Relaxed point defects in Be4SSe3 (P3m1)

Each is one defect in a periodic cell, named by the atoms that it adds and removes. Nearby atoms may have rearranged, and its site needn't be the most stable one. Unless it was free, the lattice is the bulk crystal's, which may come from another functional.

Be in place of one Se atom (Be29S7Se20, charge -3, atomic moments summing to 0.5 μB), relaxed in r2SCAN:
56
Lattice="-7.1803 -6.2183 0 -8.9753 3.1091 0 0 0 -11.836" pbc="T T T"
Be -6.988 -4.08 -11.802
Be -7.109 2.205 -11.786
Be -14.341 -2.037 -10.671
S -12.522 -1.023 -9.769
S -10.813 -4.171 -9.741
S -7.293 -4.094 -9.719
S -9.009 -1.057 -9.735
S -5.378 -1.086 -9.743
S -1.792 -1.03 -9.736
S -7.187 1.903 -9.695
Be -8.987 -5.148 -9.095
Be -10.811 -2.082 -9.108
Be -7.214 -2.104 -9.093
Be -3.585 -2.118 -9.114
Be -8.957 1.007 -9.084
Be -5.43 0.99 -9.084
Se -8.981 -5.177 -6.818
Se -14.371 -2.077 -6.813
Se -10.783 -2.079 -6.826
Se -7.188 -2.067 -6.821
Se -3.593 -2.087 -6.829
Se -8.986 1.031 -6.812
Se -5.388 1.027 -6.812
Be -10.774 -4.159 -6.042
Be -7.134 -4.176 -6.024
Be -12.628 -1.082 -6.025
Be -8.988 -1.045 -6.039
Be -5.386 -1.046 -6.046
Be -1.807 -1.044 -6.049
Be -7.187 2.119 -6.027
Se -10.763 -4.145 -3.801
Se -7.159 -4.147 -3.804
Se -12.575 -1.041 -3.804
Se -8.975 -1.03 -3.8
Se -5.376 -1.04 -3.807
Se -1.784 -1.026 -3.806
Se -7.172 2.083 -3.806
Be -8.937 -5.152 -3.007
Be -10.787 -2.051 -3.02
Be -7.178 -2.085 -3.02
Be -3.572 -2.084 -3.025
Be -8.942 1.063 -3.006
Be -5.398 1.05 -3.017
Be -14.345 -2.067 -2.825
Se -8.9 -5.129 -0.79
Be -14.419 -2.109 -0.781
Se -10.818 -2.05 -0.807
Se -7.2 -2.008 -0.805
Se -3.57 -2.046 -0.811
Se -5.359 1.04 -0.801
Se -8.948 1.079 -0.786
Be -12.74 -1.059 -0.052
Be -10.752 -4.143 -0.041
Be -9.008 -1.001 -0.031
Be -5.373 -1.024 -0.041
Be -1.768 -0.996 -0.03

Se in place of one Be atom (Be55S14Se43, charge +2), relaxed in r2SCAN:
112
Lattice="0 -12.4366 0 -12.5655 3.1091 0 -5.3852 -3.1091 -11.836" pbc="T T T"
Be -8.98 -7.355 -11.801
Be -10.86 -4.094 -11.802
Be -7.099 -4.095 -11.809
S -16.155 -7.248 -9.755
S -12.566 -1.033 -9.753
S -8.978 -13.469 -9.745
S -5.382 -13.469 -9.744
S -14.364 -10.361 -9.745
S -10.772 -10.365 -9.748
S -7.181 -10.364 -9.749
S -12.566 -7.252 -9.745
S -8.979 -7.271 -9.715
S -5.387 -7.256 -9.744
S -14.365 -4.146 -9.749
S -10.787 -4.133 -9.715
S -7.169 -4.136 -9.723
S -16.153 -1.033 -9.745
Be -16.154 -11.397 -9.11
Be -12.565 -11.4 -9.116
Be -8.976 -11.396 -9.097
Be -5.381 -11.388 -9.118
Be -14.365 -8.282 -9.117
Be -10.786 -8.302 -9.082
Be -7.171 -8.302 -9.084
Be -16.156 -5.182 -9.098
Be -12.583 -5.185 -9.084
Be -8.979 -5.181 -9.071
Be -5.374 -5.189 -9.103
Be -14.354 -2.075 -9.117
Be -10.776 -2.053 -9.085
Be -7.182 -2.055 -9.102
Se -12.55 -11.411 -6.865
Se -5.386 -11.376 -6.868
Se -14.362 -8.267 -6.867
Se -5.404 -5.195 -6.86
Se -14.345 -2.088 -6.867
Se -7.2 -2.079 -6.858
Se -8.975 -11.4 -6.849
Se -10.775 -8.293 -6.84
Se -7.187 -8.29 -6.843
Se -3.593 -8.289 -6.847
Se -12.565 -5.183 -6.843
Se -8.98 -5.181 -6.836
Se -10.776 -2.072 -6.842
Se -3.592 -2.073 -6.82
Be -14.33 -10.342 -6.195
Be -3.591 -4.184 -6.191
Be -5.418 -1.013 -6.189
Be -10.763 -10.363 -6.083
Be -7.191 -10.357 -6.086
Be -3.592 -10.356 -6.086
Be -8.982 -7.256 -6.07
Be -5.392 -7.268 -6.081
Be -12.56 -7.248 -6.08
Be -14.359 -4.158 -6.082
Be -10.776 -4.143 -6.068
Be -7.188 -4.147 -6.08
Be -12.568 -1.039 -6.085
Be -8.991 -1.03 -6.082
Se -14.109 -10.217 -3.928
Se -3.594 -4.435 -3.928
Se -5.638 -0.889 -3.925
Se -10.745 -10.357 -3.833
Se -3.591 -10.362 -3.834
Se -7.199 -10.342 -3.838
Se -5.393 -7.283 -3.833
Se -1.785 -7.281 -3.832
Se -12.545 -7.239 -3.832
Se -8.98 -7.247 -3.829
Se -10.77 -4.14 -3.829
Se -7.183 -4.147 -3.831
Se -12.573 -1.034 -3.835
Se -9.005 -1.032 -3.835
Se -3.588 -2.071 -3.058
Be -5.4 -11.294 -3.014
Be -1.779 -11.291 -3.013
Be -10.758 -8.285 -3.04
Be -7.205 -8.277 -3.036
Be -3.587 -8.289 -3.036
Be -12.543 -5.174 -3.037
Be -8.988 -5.182 -3.043
Be -5.471 -5.248 -3.014
Be -1.716 -5.247 -3.014
Be -10.785 -2.084 -3.041
Be -7.282 -2.113 -3.015
Be -12.467 0.998 -3.012
Be -8.967 1.031 -3.035
Se -5.388 -11.389 -0.807
Se -1.794 -11.387 -0.805
Se -10.77 -8.29 -0.813
Se -7.187 -8.287 -0.811
Se -3.592 -8.289 -0.811
Se -12.562 -5.181 -0.813
Se -8.978 -5.18 -0.814
Se -5.396 -5.188 -0.806
Se -1.791 -5.188 -0.806
Se -10.776 -2.072 -0.816
Se -7.191 -2.076 -0.806
Se -12.558 1.032 -0.804
Se -8.976 1.036 -0.811
Se -3.595 -2.073 -0.501
Be -7.195 -10.353 -0.02
Be -3.593 -10.351 -0.008
Be -8.981 -7.25 -0.021
Be -5.392 -7.269 -0.016
Be -1.793 -7.27 -0.017
Be -12.55 -7.245 -0.017
Be -7.195 -4.151 -0.009
Be -10.771 -4.143 -0.024
Be -12.559 -1.045 -0.008
Be -8.993 -1.031 -0.017
Be -10.759 2.084 -0.018

One Be vacancy (Be55S14Se42, charge -2), relaxed in r2SCAN:
111
Lattice="0 -12.4366 0 -12.5655 3.1091 0 -5.3852 -3.1091 -11.836" pbc="T T T"
Be -5.414 -13.458 -11.791
Be -14.333 -10.347 -11.791
Be -16.159 -1.069 -11.791
S -5.523 -13.397 -9.764
S -14.223 -10.284 -9.763
S -16.159 -1.196 -9.764
S -9.025 -13.46 -9.745
S -10.733 -10.351 -9.745
S -7.199 -10.336 -9.745
S -16.149 -7.279 -9.749
S -5.399 -7.3 -9.744
S -12.525 -7.226 -9.743
S -8.968 -7.235 -9.74
S -14.341 -4.192 -9.747
S -10.766 -4.129 -9.74
S -7.17 -4.136 -9.741
S -12.591 -1.03 -9.746
Be -8.971 -11.388 -9.1
Be -5.421 -11.445 -9.118
Be -12.583 -11.342 -9.115
Be -14.309 -8.333 -9.115
Be -10.756 -8.284 -9.094
Be -7.184 -8.297 -9.095
Be -16.152 -5.221 -9.108
Be -12.55 -5.185 -9.095
Be -8.953 -5.155 -9.1
Be -5.328 -5.203 -9.116
Be -14.425 -2.095 -9.117
Be -10.804 -2.044 -9.103
Be -7.173 -2.007 -9.116
Se -3.589 -2.071 -6.893
Se -12.572 -11.393 -6.842
Se -8.975 -11.401 -6.839
Se -5.384 -11.41 -6.845
Se -14.356 -8.301 -6.841
Se -10.771 -8.294 -6.834
Se -7.184 -8.292 -6.835
Se -3.591 -8.294 -6.847
Se -12.564 -5.186 -6.835
Se -8.973 -5.181 -6.841
Se -5.376 -5.179 -6.843
Se -14.372 -2.068 -6.842
Se -10.775 -2.067 -6.843
Se -7.171 -2.065 -6.842
Be -14.43 -10.403 -6.077
Be -10.784 -10.374 -6.06
Be -7.166 -10.375 -6.073
Be -3.589 -10.375 -6.086
Be -12.579 -7.266 -6.057
Be -8.979 -7.255 -6.057
Be -5.384 -7.24 -6.078
Be -14.365 -4.13 -6.079
Be -10.771 -4.14 -6.075
Be -7.166 -4.137 -6.085
Be -3.593 -4.063 -6.082
Be -5.314 -1.075 -6.082
Be -12.58 -1.028 -6.082
Be -8.963 -1.045 -6.074
Se -10.769 -10.357 -3.811
Se -7.179 -10.363 -3.829
Se -3.592 -10.366 -3.831
Se -12.559 -7.256 -3.809
Se -8.976 -7.255 -3.812
Se -5.382 -7.254 -3.83
Se -1.796 -7.254 -3.832
Se -10.768 -4.143 -3.832
Se -7.173 -4.143 -3.831
Se -3.59 -4.148 -3.814
Se -12.569 -1.036 -3.829
Se -8.975 -1.038 -3.827
Se -5.387 -1.034 -3.814
Se -1.793 -1.034 -3.812
Be -3.588 -8.296 -3.054
Be -5.386 -11.404 -3.047
Be -1.798 -11.405 -3.04
Be -10.768 -8.29 -2.981
Be -7.172 -8.292 -3.042
Be -12.566 -5.177 -3.045
Be -8.968 -5.173 -3.046
Be -5.377 -5.18 -3.047
Be -1.801 -5.18 -3.047
Be -10.773 -2.068 -3.05
Be -7.173 -2.069 -3.048
Be -3.589 -2.071 -3.046
Be -12.572 1.039 -3.04
Be -8.972 1.036 -3.043
Se -5.389 -11.399 -0.81
Se -1.804 -11.402 -0.814
Se -10.769 -8.29 -0.752
Se -7.171 -8.292 -0.817
Se -3.583 -8.293 -0.817
Se -12.565 -5.175 -0.819
Se -8.97 -5.173 -0.82
Se -5.384 -5.184 -0.808
Se -1.801 -5.181 -0.811
Se -10.771 -2.07 -0.813
Se -7.175 -2.073 -0.812
Se -3.592 -2.07 -0.801
Se -12.574 1.03 -0.814
Se -8.972 1.03 -0.818
Be -7.189 -10.362 -0.012
Be -3.594 -10.367 -0.015
Be -5.38 -7.26 -0.015
Be -1.791 -7.252 -0.015
Be -10.769 -4.148 -0.014
Be -7.18 -4.143 -0.014
Be -3.592 -4.14 -0.016
Be -0.005 -4.146 -0.013
Be -8.971 -1.038 -0.016
Be -5.385 -1.032 -0.016
Be -1.792 -1.033 -0.007
